Relaxed structures: P3121 BeF2(10-11) on C2/m ZnV2O6(10-1)

2 cells of BeF2(10-11) on 2 of ZnV2O6(10-1), with [2-1-1-3] along [010]; the film is strained by +4.7% and +0.4% in the plane and −1.0% along its normal. The learned potential PET-MAD placed the film on the substrate, for up to three pairs of terminations. DFT then relaxed up to 6 Å on each side of the interface, with the rest of the substrate held and the rest of the film rigid, and the same atoms of each slab alone.

The interface (36 Be, 72 F, 72 O, 24 V and 12 Zn atoms), relaxed in r2SCAN+rVV10:
216
Lattice="-6.9909 0 0 -3.4955 -8.9763 0 0 0 50.4" pbc="T T F"
O -5.207 -3.109 6.933
O -1.711 -3.109 6.933
O -6.995 -5.03 7.07
O -3.499 -5.03 7.07
O -5.189 -0.441 7.458
O -1.693 -0.441 7.458
V -8.86 -4.984 7.607
V -5.365 -4.984 7.607
O -8.724 -6.802 7.718
O -5.229 -6.802 7.718
Zn -6.993 -7.755 7.979
Zn -3.498 -7.755 7.979
V -5.214 -1.931 8.139
V -1.718 -1.931 8.139
O -6.971 -2.128 8.733
O -3.476 -2.128 8.733
O -5.344 -4.463 9.163
O -1.848 -4.463 9.163
O -6.979 -8.479 9.804
O -3.483 -8.479 9.804
O -5.233 -1.63 10.215
O -1.738 -1.63 10.215
O -7.01 -6.019 10.744
O -3.515 -6.019 10.744
V -6.987 -1.833 10.768
V -3.491 -1.833 10.768
Zn -8.734 -4.717 11.054
Zn -5.239 -4.717 11.054
V -6.994 -7.6 11.238
V -3.499 -7.6 11.238
O -6.996 -3.401 11.313
O -3.5 -3.401 11.313
O -8.741 -7.781 11.786
O -5.246 -7.781 11.786
O -6.991 -0.878 12.172
O -3.496 -0.878 12.172
O -8.739 -5.163 12.923
O -5.243 -5.163 12.923
O -6.991 -7.236 13.303
O -3.496 -7.236 13.303
O -5.243 -2.615 13.78
O -1.748 -2.615 13.78
V -8.739 -7.39 13.856
V -5.243 -7.39 13.856
Zn -6.991 -1.307 14.085
Zn -3.496 -1.307 14.085
V -5.243 -4.2 14.314
V -1.748 -4.2 14.314
O -8.739 -8.974 14.39
O -5.243 -8.974 14.39
O -6.991 -4.353 14.867
O -3.496 -4.353 14.867
O -8.739 -6.427 15.247
O -5.243 -6.427 15.247
O -6.991 -1.735 15.998
O -3.496 -1.735 15.998
O -5.243 -3.809 16.378
O -1.748 -3.809 16.378
O -6.991 -8.164 16.855
O -3.496 -8.164 16.855
V -6.991 -3.962 16.931
V -3.496 -3.962 16.931
Zn -8.739 -6.855 17.16
Zn -5.243 -6.855 17.16
V -6.991 -0.772 17.389
V -3.496 -0.772 17.389
O -6.991 -5.547 17.465
O -3.496 -5.547 17.465
O -5.243 -0.926 17.942
O -1.748 -0.926 17.942
O -6.991 -2.999 18.322
O -3.496 -2.999 18.322
O -8.739 -7.284 19.073
O -5.243 -7.284 19.073
O -6.984 -0.382 19.452
O -3.508 -0.389 19.474
O -8.692 -4.757 19.932
O -5.282 -4.744 19.898
V -5.251 -0.555 20.044
V -1.746 -0.544 19.993
Zn -7.009 -3.405 20.243
Zn -3.521 -3.403 20.182
V -5.252 -6.305 20.446
V -8.724 -6.322 20.465
O -5.267 -2.152 20.518
O -1.737 -2.118 20.524
O -6.984 -6.517 21.027
O -3.493 -6.48 21.012
O -5.218 -8.577 21.379
O -8.781 -8.682 21.491
O -3.432 -3.813 22.029
O -7.05 -3.697 22.179
O -8.739 -6.115 22.546
O -5.227 -5.867 22.466
V -3.517 -6.184 23.038
V -6.944 -6.181 23.092
Zn -1.825 -0.201 23.247
O -3.567 -1.308 23.255
Zn -5.369 -0.295 23.416
V -3.478 -3.035 23.497
O -7.14 -1.327 23.514
O -6.683 -7.687 23.725
O -3.66 -7.678 23.68
V -6.975 -3.092 23.724
O -5.256 -3.099 24.061
O -1.908 -3.112 24.127
O -7.027 -5.109 24.349
O -3.518 -5.093 24.387
F -8.635 -8.767 25.358
F -7.131 -2.975 25.824
Be -3.326 -5.388 25.94
F -9.244 -6.457 26.25
Be -8.347 -7.711 26.412
F -6.854 -7.236 26.524
F -4.691 -5.877 26.551
F -2.939 -4.089 26.749
F -4.806 -2.391 26.683
F -2.426 -1.56 26.904
Be -6.274 -2.737 26.993
F -4.706 -8.32 27.215
Be -5.53 -6.956 27.214
Be -3.432 -2.742 27.237
Be -1.245 -0.806 27.418
F -6.926 -1.445 27.684
F -8.617 -8.287 27.874
F -6.37 -3.841 28.098
F -5.698 -6.641 28.738
F -3.566 -2.687 28.782
Be -8.66 -8.348 29.394
F -1.756 -1.108 29.54
F -3.492 -5.672 29.613
Be -6.765 -3.877 29.588
F -10.075 -8.839 29.832
F -8.202 -4.46 29.767
Be -4.971 -6.014 29.947
Be -3.226 -1.67 29.869
F -4.131 -0.427 29.926
F -8.393 -6.977 30.086
F -6.685 -2.437 30.179
Be -9.1 -5.609 30.322
Be -7.367 -1.072 30.349
F -5.732 -4.727 30.355
F -5.037 -6.972 31.166
F -3.289 -2.484 31.166
F -2.365 -5.347 31.846
F -0.617 -0.859 31.846
F -9.059 -8.662 32.748
Be -5.363 -6.91 32.683
F -7.311 -4.174 32.748
Be -3.616 -2.422 32.683
F -6.825 -7.399 32.918
F -5.077 -2.911 32.918
Be -8.766 -4.616 33.072
Be -7.019 -0.128 33.072
F -5.173 -5.453 33.178
F -3.425 -0.965 33.178
Be -7.669 -8.602 33.433
F -4.372 -7.848 33.413
Be -5.922 -4.114 33.433
F -2.624 -3.36 33.413
F -8.824 -5.583 34.277
F -7.076 -1.095 34.277
F -7.9 -8.445 34.958
F -6.152 -3.957 34.958
Be -2.16 -5.521 35.794
Be -0.412 -1.033 35.794
F -5.855 -7.272 35.859
F -4.107 -2.784 35.859
F -3.622 -6.009 36.029
F -1.874 -1.521 36.029
Be -7.31 -7.715 36.182
Be -5.563 -3.226 36.182
F -3.717 -8.552 36.289
F -1.969 -4.064 36.289
Be -4.466 -7.212 36.544
F -8.159 -6.459 36.524
Be -2.718 -2.724 36.544
F -6.411 -1.971 36.524
F -7.368 -8.682 37.388
F -5.62 -4.194 37.388
F -4.696 -7.056 38.069
F -2.949 -2.568 38.069
Be -7.745 -8.633 38.888
F -2.688 -5.801 38.891
Be -5.998 -4.145 38.888
F -0.941 -1.313 38.891
F -7.425 -4.688 39.06
F -5.678 -0.2 39.06
Be -4.093 -6.305 39.27
Be -2.346 -1.817 39.27
F -7.611 -7.194 39.427
F -5.863 -2.705 39.427
Be -8.318 -5.815 39.643
Be -6.57 -1.327 39.643
F -4.992 -5.073 39.677
F -3.244 -0.585 39.677
F -4.025 -7.248 40.485
F -2.278 -2.76 40.485
F -8.595 -5.584 41.123
F -6.848 -1.096 41.123
F -8.297 -8.818 41.904
F -6.55 -4.33 41.904
F -5.931 -7.865 41.983
Be -4.463 -7.311 41.975
F -4.183 -3.377 41.983
Be -2.716 -2.822 41.975
Be -5.116 -4.516 42.122
Be -3.369 -0.027 42.122
F -4.535 -5.838 42.499
Be -7.95 -4.99 42.456
F -2.787 -1.349 42.499
Be -6.203 -0.502 42.456
F -3.566 -8.199 42.79
F -1.818 -3.711 42.79
F -7.73 -5.963 43.484
F -5.982 -1.474 43.484

The strained slab of P3121 BeF2(10-11) alone (36 Be and 72 F atoms), relaxed in r2SCAN+rVV10:
108
Lattice="-6.9909 0 0 -3.4955 -8.9763 0 0 0 32" pbc="T T F"
F -8.911 -8.193 7.134
F -7.394 -1.982 7.137
F -4.688 -8.313 7.846
F -6.792 -6.948 7.976
F -4.947 -2.3 7.961
Be -1.087 -0.856 8.024
Be -8.243 -7.528 8.209
F -4.52 -5.796 8.161
Be -6.434 -2.32 8.335
F -2.551 -1.337 8.262
Be -5.38 -7.097 8.49
Be -3.182 -5.273 8.536
F -2.993 -3.802 8.541
F -9.024 -6.157 8.704
Be -3.606 -2.348 8.709
F -6.731 -3.584 9.227
F -7.011 -1.118 9.165
F -8.157 -8.37 9.548
F -5.359 -7.122 10.064
F -3.898 -2.15 10.208
Be -6.912 -3.805 10.767
Be -8.518 -8.299 11.031
F -3.536 -5.609 10.965
F -8.352 -4.328 11.094
F -1.764 -1.079 11.074
Be -5.002 -6.164 11.23
F -9.949 -8.826 11.321
F -5.916 -4.906 11.258
Be -3.22 -1.45 11.41
F -8.381 -6.832 11.526
F -6.678 -2.459 11.518
Be -2.149 -5.511 11.723
Be -7.346 -1.054 11.732
F -3.999 -0.183 11.813
F -5.048 -6.943 12.566
F -3.3 -2.455 12.566
F -2.376 -5.317 13.247
F -0.628 -0.829 13.247
F -9.069 -8.632 14.149
Be -5.374 -6.881 14.084
F -7.322 -4.144 14.149
Be -3.626 -2.393 14.084
F -6.836 -7.369 14.319
F -5.088 -2.881 14.319
Be -1.786 -4.586 14.472
Be -0.038 -0.098 14.472
F -5.184 -5.423 14.578
F -3.436 -0.935 14.578
Be -7.68 -8.572 14.833
F -4.383 -7.819 14.813
Be -5.932 -4.084 14.833
F -2.635 -3.331 14.813
F -8.835 -5.553 15.677
F -7.087 -1.065 15.677
F -7.911 -8.416 16.358
F -6.163 -3.928 16.358
Be -2.171 -5.491 17.195
Be -0.423 -1.003 17.195
F -5.866 -7.243 17.259
F -4.118 -2.755 17.259
F -3.632 -5.98 17.43
F -1.885 -1.492 17.43
Be -7.321 -7.685 17.583
Be -5.573 -3.197 17.583
F -3.728 -8.522 17.689
F -1.98 -4.034 17.689
Be -4.476 -7.183 17.944
F -8.17 -6.429 17.924
Be -2.729 -2.695 17.944
F -6.422 -1.941 17.924
F -7.379 -8.652 18.788
F -5.631 -4.164 18.788
F -4.707 -7.027 19.469
F -2.959 -2.538 19.469
Be -7.756 -8.604 20.288
F -2.699 -5.771 20.291
Be -6.008 -4.116 20.288
F -0.951 -1.283 20.291
F -7.436 -4.658 20.46
F -5.689 -0.17 20.46
Be -4.104 -6.275 20.671
Be -2.356 -1.787 20.671
F -7.622 -7.164 20.828
F -5.874 -2.676 20.828
Be -8.329 -5.785 21.044
Be -6.581 -1.297 21.044
F -5.003 -5.043 21.077
F -3.255 -0.555 21.077
F -4.036 -7.219 21.885
F -2.288 -2.731 21.885
F -8.606 -5.555 22.524
F -6.859 -1.067 22.524
F -8.308 -8.789 23.304
F -6.56 -4.3 23.304
F -5.942 -7.836 23.384
Be -4.474 -7.281 23.376
F -4.194 -3.347 23.384
Be -2.727 -2.793 23.376
Be -6.875 -8.974 23.523
Be -5.127 -4.486 23.523
F -4.546 -5.808 23.9
Be -7.961 -4.961 23.856
F -2.798 -1.32 23.9
Be -6.214 -0.473 23.856
F -3.576 -8.17 24.19
F -1.829 -3.682 24.19
F -7.741 -5.933 24.884
F -5.993 -1.445 24.884
